Relaxed structures from a DFT study of Pt(MeCp)Me3 adsorbed on Ru(0001), with a quarter layer of O in hcp hollows (2×2)

They can include metastable forms and reference structures, such as a clean host or a free molecule. Learned potentials proposed many of the starting structures, and made any amorphous part.

A slab (C9H16O4PtRu64), relaxed in r2SCAN+rVV10 with the first 32 atoms held:
94
Lattice="10.788 0 0 -5.394 9.3427 0 0 0 28" pbc="T T F"
Ru 0 1.557 5
Ru 2.697 1.557 5
Ru 5.394 1.557 5
Ru 8.091 1.557 5
Ru -1.349 3.893 5
Ru 1.349 3.893 5
Ru 4.045 3.893 5
Ru 6.743 3.893 5
Ru -2.697 6.229 5
Ru 0 6.229 5
Ru 2.697 6.229 5
Ru 5.394 6.229 5
Ru -4.045 8.564 5
Ru -1.349 8.564 5
Ru 1.349 8.564 5
Ru 4.045 8.564 5
Ru 1.349 0.779 7.126
Ru 4.045 0.779 7.126
Ru 6.743 0.779 7.126
Ru 9.44 0.779 7.126
Ru 0 3.114 7.126
Ru 2.697 3.114 7.126
Ru 5.394 3.114 7.126
Ru 8.091 3.114 7.126
Ru -1.349 5.45 7.126
Ru 1.349 5.45 7.126
Ru 4.045 5.45 7.126
Ru 6.743 5.45 7.126
Ru -2.697 7.786 7.126
Ru 0 7.786 7.126
Ru 2.697 7.786 7.126
Ru 5.394 7.786 7.126
Ru 5.403 1.55 9.216
Ru 0.001 1.553 9.218
Ru -2.688 6.227 9.217
Ru 2.703 6.226 9.214
Ru 2.7 1.52 9.266
Ru 8.096 1.528 9.273
Ru -1.325 3.908 9.265
Ru 1.323 3.906 9.257
Ru 4.076 3.899 9.26
Ru 6.725 3.902 9.264
Ru 0.001 6.198 9.269
Ru 5.399 6.213 9.272
Ru -4.029 8.575 9.268
Ru -1.367 8.579 9.27
Ru 1.374 8.576 9.273
Ru 4.035 8.577 9.265
Ru 2.693 3.114 11.277
Ru 8.098 3.111 11.266
Ru -0.014 3.199 11.347
Ru 5.414 3.199 11.341
Ru 1.256 5.411 11.34
Ru 4.132 5.391 11.335
Ru 6.675 5.392 11.346
Ru 0.001 7.783 11.27
Ru 5.393 7.796 11.328
Ru 2.688 7.872 11.349
Ru 1.428 0.735 11.36
Ru 3.97 0.72 11.363
Ru 6.836 0.728 11.366
Ru 9.372 0.751 11.378
Ru -1.265 5.398 11.366
Ru -2.689 7.859 11.351
O 5.402 1.548 12.489
O -2.691 6.217 12.499
O 2.691 6.19 12.462
O 0.048 1.603 12.604
H 2.095 3.619 13.02
H 3.727 2.76 13.468
H 5.374 6.576 13.516
C 5.319 7.675 13.53
C 2.693 2.972 13.741
H 3.09 7.956 13.843
C 4.099 8.221 14.128
Pt 1.656 1.261 14.169
H -3.391 7.797 14.373
C -4.384 8.225 14.36
H 2.738 3.671 14.581
H 4.133 0.823 14.782
H 0.217 3.259 14.955
C 4.39 9.041 15.176
C 3.23 0.86 15.395
C -4.957 9.005 15.369
C 0.767 2.531 15.556
H 8.754 1.51 15.693
H 7.799 0.045 15.876
H -2.317 9.239 15.883
C 8.801 0.459 15.996
H 1.534 3.031 16.144
H 3.343 1.637 16.154
H 0.095 1.984 16.206
H -4.485 9.252 16.31
H 9.057 0.44 17.059

A slab (C9H16O4PtRu64), relaxed in r2SCAN+rVV10 with the first 32 atoms held:
94
Lattice="10.788 0 0 -5.394 9.3427 0 0 0 28" pbc="T T F"
Ru 0 1.557 5
Ru 2.697 1.557 5
Ru 5.394 1.557 5
Ru 8.091 1.557 5
Ru -1.349 3.893 5
Ru 1.349 3.893 5
Ru 4.045 3.893 5
Ru 6.743 3.893 5
Ru -2.697 6.229 5
Ru 0 6.229 5
Ru 2.697 6.229 5
Ru 5.394 6.229 5
Ru -4.045 8.564 5
Ru -1.349 8.564 5
Ru 1.349 8.564 5
Ru 4.045 8.564 5
Ru 1.349 0.779 7.126
Ru 4.045 0.779 7.126
Ru 6.743 0.779 7.126
Ru 9.44 0.779 7.126
Ru 0 3.114 7.126
Ru 2.697 3.114 7.126
Ru 5.394 3.114 7.126
Ru 8.091 3.114 7.126
Ru -1.349 5.45 7.126
Ru 1.349 5.45 7.126
Ru 4.045 5.45 7.126
Ru 6.743 5.45 7.126
Ru -2.697 7.786 7.126
Ru 0 7.786 7.126
Ru 2.697 7.786 7.126
Ru 5.394 7.786 7.126
Ru 0.006 1.553 9.212
Ru 5.401 1.552 9.218
Ru -2.691 6.225 9.214
Ru 2.705 6.225 9.213
Ru 2.701 1.528 9.272
Ru 8.096 1.528 9.272
Ru -1.321 3.901 9.271
Ru 1.323 3.905 9.267
Ru 4.073 3.905 9.267
Ru 6.719 3.909 9.265
Ru 0.004 6.206 9.278
Ru 5.399 6.199 9.268
Ru -4.019 8.576 9.27
Ru -1.366 8.576 9.276
Ru 1.368 8.572 9.276
Ru 4.023 8.579 9.265
Ru 2.698 3.114 11.265
Ru 8.09 3.113 11.266
Ru 1.282 5.39 11.348
Ru 0 7.784 11.332
Ru 5.394 7.785 11.264
Ru -2.71 7.869 11.349
Ru 2.712 7.868 11.345
Ru 1.431 0.728 11.363
Ru 3.961 0.747 11.357
Ru 6.834 0.742 11.357
Ru 9.364 0.733 11.362
Ru 0 3.199 11.365
Ru 5.394 3.213 11.354
Ru -1.273 5.386 11.353
Ru 4.13 5.402 11.363
Ru 6.667 5.407 11.363
O 0.005 1.551 12.5
O 5.4 1.579 12.479
O -2.687 6.219 12.502
O 2.698 6.218 12.501
H 0.077 6.601 13.559
C 0.052 7.671 13.762
H 2.232 8.151 14.104
H -2.133 8.014 14.168
C 1.197 8.43 14.241
C -1.116 8.362 14.271
H 6.921 2.196 14.65
C 4.695 0.189 14.925
C 6.138 0.246 14.897
H 4.05 0.954 15.332
C 6.973 1.378 15.376
H 8.019 1.085 15.477
H 1.696 5.663 15.904
Pt 0.094 7.685 16.148
H 6.618 1.764 16.333
H -1.506 5.635 16.282
C 1.496 6.314 16.758
C -1.334 6.461 16.977
H 2.412 6.835 17.04
H -2.256 7.031 17.101
H 1.145 5.716 17.598
H -1.024 6.062 17.942
C 0.289 8.473 18.027
H 1.149 9.145 18.014
H -0.62 9.026 18.262
H 0.447 7.693 18.769

A slab (C9H16O4PtRu64), relaxed in r2SCAN+rVV10 with the first 32 atoms held:
94
Lattice="10.788 0 0 -5.394 9.3427 0 0 0 28" pbc="T T F"
Ru 0 1.557 5
Ru 2.697 1.557 5
Ru 5.394 1.557 5
Ru 8.091 1.557 5
Ru -1.349 3.893 5
Ru 1.349 3.893 5
Ru 4.045 3.893 5
Ru 6.743 3.893 5
Ru -2.697 6.229 5
Ru 0 6.229 5
Ru 2.697 6.229 5
Ru 5.394 6.229 5
Ru -4.045 8.564 5
Ru -1.349 8.564 5
Ru 1.349 8.564 5
Ru 4.045 8.564 5
Ru 1.349 0.779 7.126
Ru 4.045 0.779 7.126
Ru 6.743 0.779 7.126
Ru 9.44 0.779 7.126
Ru 0 3.114 7.126
Ru 2.697 3.114 7.126
Ru 5.394 3.114 7.126
Ru 8.091 3.114 7.126
Ru -1.349 5.45 7.126
Ru 1.349 5.45 7.126
Ru 4.045 5.45 7.126
Ru 6.743 5.45 7.126
Ru -2.697 7.786 7.126
Ru 0 7.786 7.126
Ru 2.697 7.786 7.126
Ru 5.394 7.786 7.126
Ru 0.007 1.553 9.215
Ru 5.401 1.553 9.216
Ru -2.69 6.225 9.215
Ru 2.704 6.226 9.215
Ru 2.701 1.528 9.274
Ru 8.097 1.528 9.272
Ru -1.32 3.904 9.272
Ru 1.324 3.907 9.269
Ru 4.074 3.903 9.269
Ru 6.717 3.907 9.267
Ru 0.003 6.201 9.273
Ru 5.399 6.199 9.27
Ru -4.018 8.576 9.274
Ru -1.373 8.578 9.268
Ru 1.375 8.576 9.274
Ru 4.022 8.579 9.268
Ru 2.698 3.116 11.266
Ru 8.091 3.115 11.265
Ru 0.001 7.786 11.302
Ru 5.394 7.785 11.266
Ru 1.434 0.731 11.366
Ru 3.965 0.743 11.357
Ru 6.834 0.742 11.357
Ru 9.365 0.737 11.363
Ru 0 3.2 11.364
Ru 5.393 3.204 11.363
Ru -1.27 5.39 11.358
Ru 1.277 5.396 11.352
Ru 4.131 5.4 11.36
Ru 6.665 5.405 11.362
Ru -2.706 7.872 11.357
Ru 2.711 7.874 11.355
O 0.008 1.554 12.5
O 5.405 1.557 12.495
O -2.692 6.219 12.497
O 2.704 6.223 12.493
H 0.535 7.574 13.157
H -1.135 7.336 13.911
C -0.193 7.875 13.972
H -0.34 8.952 13.984
H 1.355 4.528 14.189
H 7.337 0.009 14.429
H 3.074 7.977 14.411
H 3.897 5.474 14.585
C 2.354 8.531 15.02
C 1.245 4.933 15.185
H -0.968 4.801 15.539
Pt 0.883 7.207 15.602
C 3.753 5.392 15.663
C 0.011 5.07 15.907
H 2.851 8.942 15.901
H 5.679 0.424 16.032
H 4.215 4.457 15.991
C 2.304 5.397 16.008
H 4.28 6.215 16.147
H -1.026 8.716 16.611
C 0.056 8.842 16.56
C 0.309 5.624 17.171
C 1.723 5.857 17.236
H 0.47 8.893 17.568
H -0.407 5.866 17.942
H 2.269 6.24 18.085

A slab (C9H16O4PtRu64), relaxed in r2SCAN+rVV10 with the first 32 atoms held:
94
Lattice="10.788 0 0 -5.394 9.3427 0 0 0 28" pbc="T T F"
Ru 0 1.557 5
Ru 2.697 1.557 5
Ru 5.394 1.557 5
Ru 8.091 1.557 5
Ru -1.349 3.893 5
Ru 1.349 3.893 5
Ru 4.045 3.893 5
Ru 6.743 3.893 5
Ru -2.697 6.229 5
Ru 0 6.229 5
Ru 2.697 6.229 5
Ru 5.394 6.229 5
Ru -4.045 8.564 5
Ru -1.349 8.564 5
Ru 1.349 8.564 5
Ru 4.045 8.564 5
Ru 1.349 0.779 7.126
Ru 4.045 0.779 7.126
Ru 6.743 0.779 7.126
Ru 9.44 0.779 7.126
Ru 0 3.114 7.126
Ru 2.697 3.114 7.126
Ru 5.394 3.114 7.126
Ru 8.091 3.114 7.126
Ru -1.349 5.45 7.126
Ru 1.349 5.45 7.126
Ru 4.045 5.45 7.126
Ru 6.743 5.45 7.126
Ru -2.697 7.786 7.126
Ru 0 7.786 7.126
Ru 2.697 7.786 7.126
Ru 5.394 7.786 7.126
Ru 0.006 1.554 9.215
Ru 5.401 1.553 9.215
Ru -2.69 6.224 9.215
Ru 2.703 6.225 9.216
Ru 2.702 1.528 9.271
Ru 8.096 1.528 9.274
Ru -1.321 3.901 9.272
Ru 1.323 3.907 9.268
Ru 4.073 3.904 9.269
Ru 6.717 3.907 9.267
Ru 0.006 6.2 9.274
Ru 5.398 6.199 9.27
Ru -4.018 8.575 9.272
Ru -1.371 8.579 9.268
Ru 1.376 8.575 9.272
Ru 4.02 8.579 9.27
Ru 2.696 3.114 11.265
Ru 8.089 3.114 11.266
Ru -0.003 7.786 11.302
Ru 5.393 7.784 11.266
Ru 1.431 0.73 11.363
Ru 3.964 0.745 11.353
Ru 6.832 0.738 11.359
Ru 9.365 0.734 11.366
Ru 0.001 3.199 11.363
Ru 5.393 3.204 11.361
Ru -1.271 5.388 11.357
Ru 1.279 5.394 11.356
Ru 4.13 5.401 11.364
Ru 6.662 5.405 11.36
Ru -2.707 7.874 11.352
Ru 2.706 7.874 11.358
O 0.009 1.552 12.503
O 5.4 1.559 12.496
O -2.695 6.22 12.49
O 2.701 6.223 12.496
H -0.438 7.404 13.161
H 0.061 9.003 13.938
H 1.151 7.573 14.04
C 0.12 7.918 14.001
H -3.612 8.028 14.147
H 3.409 1.063 14.266
H -1.298 4.987 14.321
H 0.442 5.339 14.457
C -0.511 5.346 14.989
C -3.201 7.973 15.145
C 3.059 1.083 15.302
H 2.115 1.636 15.305
Pt -1.014 7.253 15.593
H 7.124 5.886 15.759
C -2.539 9.05 15.834
H 3.784 1.638 15.897
H -0.439 4.692 15.861
C -3.244 6.85 16.005
H 1.514 6.574 16.085
C 0.789 7.203 16.599
H 1.183 8.218 16.674
C -2.173 8.564 17.112
C -2.59 7.194 17.227
H 0.611 6.803 17.598
H -1.645 9.129 17.866
H -2.487 6.564 18.097

A slab (C9H16O4PtRu64), relaxed in rev-vdW-DF2 with the first 32 atoms held:
94
Lattice="10.8452 0 0 -5.4226 9.3922 0 0 0 28.1484" pbc="T T F"
Ru 0 1.565 5.027
Ru 2.711 1.565 5.027
Ru 5.423 1.565 5.027
Ru 8.134 1.565 5.027
Ru -1.356 3.914 5.027
Ru 1.356 3.914 5.027
Ru 4.066 3.914 5.027
Ru 6.779 3.914 5.027
Ru -2.711 6.262 5.027
Ru 0 6.262 5.027
Ru 2.711 6.262 5.027
Ru 5.423 6.262 5.027
Ru -4.066 8.609 5.027
Ru -1.356 8.609 5.027
Ru 1.356 8.609 5.027
Ru 4.066 8.609 5.027
Ru 1.356 0.783 7.164
Ru 4.066 0.783 7.164
Ru 6.779 0.783 7.164
Ru 9.49 0.783 7.164
Ru 0 3.131 7.164
Ru 2.711 3.131 7.164
Ru 5.423 3.131 7.164
Ru 8.134 3.131 7.164
Ru -1.356 5.479 7.164
Ru 1.356 5.479 7.164
Ru 4.066 5.479 7.164
Ru 6.779 5.479 7.164
Ru -2.711 7.827 7.164
Ru 0 7.827 7.164
Ru 2.711 7.827 7.164
Ru 5.423 7.827 7.164
Ru 2.713 1.53 9.315
Ru 8.138 1.538 9.32
Ru 0.001 1.561 9.268
Ru 5.431 1.558 9.267
Ru -1.335 3.928 9.312
Ru 1.332 3.925 9.306
Ru 4.096 3.921 9.309
Ru 6.762 3.922 9.312
Ru 0.001 6.233 9.315
Ru 5.426 6.248 9.319
Ru -2.703 6.26 9.267
Ru 2.717 6.259 9.263
Ru -4.053 8.62 9.316
Ru -1.373 8.624 9.316
Ru 1.379 8.621 9.318
Ru 4.058 8.621 9.313
Ru 2.706 3.131 11.34
Ru 8.141 3.127 11.329
Ru 0.001 7.824 11.331
Ru 1.433 0.741 11.426
Ru 3.995 0.723 11.421
Ru 6.871 0.731 11.426
Ru 9.425 0.758 11.437
Ru -0.017 3.209 11.405
Ru 5.443 3.213 11.401
Ru -1.273 5.427 11.425
Ru 1.266 5.444 11.401
Ru 4.151 5.422 11.397
Ru 6.713 5.423 11.406
Ru 5.422 7.838 11.393
Ru -2.702 7.896 11.409
Ru 2.7 7.909 11.405
O 2.705 6.227 12.534
O 5.433 1.555 12.556
O -2.703 6.248 12.566
O 0.046 1.609 12.675
H 2.05 3.61 13.084
H 3.723 2.767 13.498
H 5.406 6.612 13.581
C 5.36 7.72 13.598
C 2.686 2.976 13.798
H 3.126 8.013 13.939
C 4.146 8.267 14.222
Pt 1.67 1.248 14.255
H -3.387 7.812 14.423
C -4.381 8.257 14.422
H 2.757 3.693 14.633
H 4.183 0.91 14.873
H 0.066 3.094 15.124
C 4.457 9.063 15.291
C 3.267 0.852 15.478
C -4.939 9.02 15.461
C 0.797 2.498 15.692
H 8.906 1.487 15.929
H -2.263 9.233 15.894
H 7.889 0.036 15.997
H 1.555 3.149 16.14
C 8.911 0.408 16.156
H 3.323 1.583 16.298
H -4.451 9.229 16.412
H 0.301 1.914 16.471
H 9.155 0.303 17.225

A slab (C9H16O4PtRu64), relaxed in vdW-DF2 with the first 32 atoms held:
94
Lattice="11.1785 0 0 -5.5893 9.6809 0 0 0 29.0136" pbc="T T F"
Ru 0 1.613 5.181
Ru 2.795 1.613 5.181
Ru 5.589 1.613 5.181
Ru 8.384 1.613 5.181
Ru -1.398 4.034 5.181
Ru 1.398 4.034 5.181
Ru 4.191 4.034 5.181
Ru 6.987 4.034 5.181
Ru -2.795 6.455 5.181
Ru 0 6.455 5.181
Ru 2.795 6.455 5.181
Ru 5.589 6.455 5.181
Ru -4.191 8.874 5.181
Ru -1.398 8.874 5.181
Ru 1.398 8.874 5.181
Ru 4.191 8.874 5.181
Ru 1.398 0.807 7.384
Ru 4.191 0.807 7.384
Ru 6.987 0.807 7.384
Ru 9.782 0.807 7.384
Ru 0 3.227 7.384
Ru 2.795 3.227 7.384
Ru 5.589 3.227 7.384
Ru 8.384 3.227 7.384
Ru -1.398 5.647 7.384
Ru 1.398 5.647 7.384
Ru 4.191 5.647 7.384
Ru 6.987 5.647 7.384
Ru -2.795 8.068 7.384
Ru 0 8.068 7.384
Ru 2.795 8.068 7.384
Ru 5.589 8.068 7.384
Ru 0.002 1.608 9.549
Ru 5.598 1.607 9.541
Ru -2.788 6.452 9.543
Ru 2.8 6.452 9.538
Ru 2.796 1.571 9.605
Ru 8.391 1.58 9.611
Ru -1.372 4.05 9.601
Ru 1.364 4.049 9.588
Ru 4.227 4.045 9.594
Ru 6.963 4.046 9.599
Ru -0.001 6.419 9.602
Ru 5.594 6.444 9.618
Ru -4.179 8.886 9.616
Ru -1.422 8.89 9.604
Ru 1.424 8.89 9.608
Ru 4.185 8.888 9.612
Ru 2.789 3.23 11.657
Ru 8.39 3.222 11.668
Ru 1.286 5.595 11.748
Ru 4.289 5.574 11.742
Ru -0.001 8.065 11.668
Ru 4.111 0.743 11.772
Ru 1.5 0.756 11.786
Ru 7.092 0.752 11.783
Ru 9.702 0.777 11.799
Ru -0.013 3.324 11.762
Ru 5.605 3.322 11.755
Ru -1.304 5.586 11.78
Ru 6.911 5.58 11.76
Ru 5.58 8.079 11.776
Ru -2.785 8.155 11.766
Ru 2.779 8.171 11.757
O 5.593 1.605 12.903
O -2.787 6.446 12.911
O 2.778 6.406 12.854
O 0.072 1.662 13.027
H 2.301 3.701 13.688
H 5.501 6.767 13.993
C 5.424 7.847 14.13
H 3.806 2.791 14.213
H 3.181 8.068 14.418
C 2.793 3.087 14.469
C 4.174 8.358 14.72
Pt 1.638 1.369 14.819
H -3.673 8.042 14.969
C -4.693 8.397 14.984
H 2.829 3.734 15.348
H -0.485 2.639 15.64
H 4.089 0.999 15.723
C 4.444 9.182 15.784
C -5.287 9.188 15.976
C 0.482 2.574 16.136
C 3.125 0.932 16.227
H 0.938 3.555 16.233
H 9.003 1.298 16.422
H 2.433 9.515 16.465
C 9.027 0.224 16.639
H -2.624 9.6 16.596
H -4.818 9.49 16.899
H 3.088 1.643 17.053
H 0.405 2.084 17.103
H 9.256 0.119 17.704
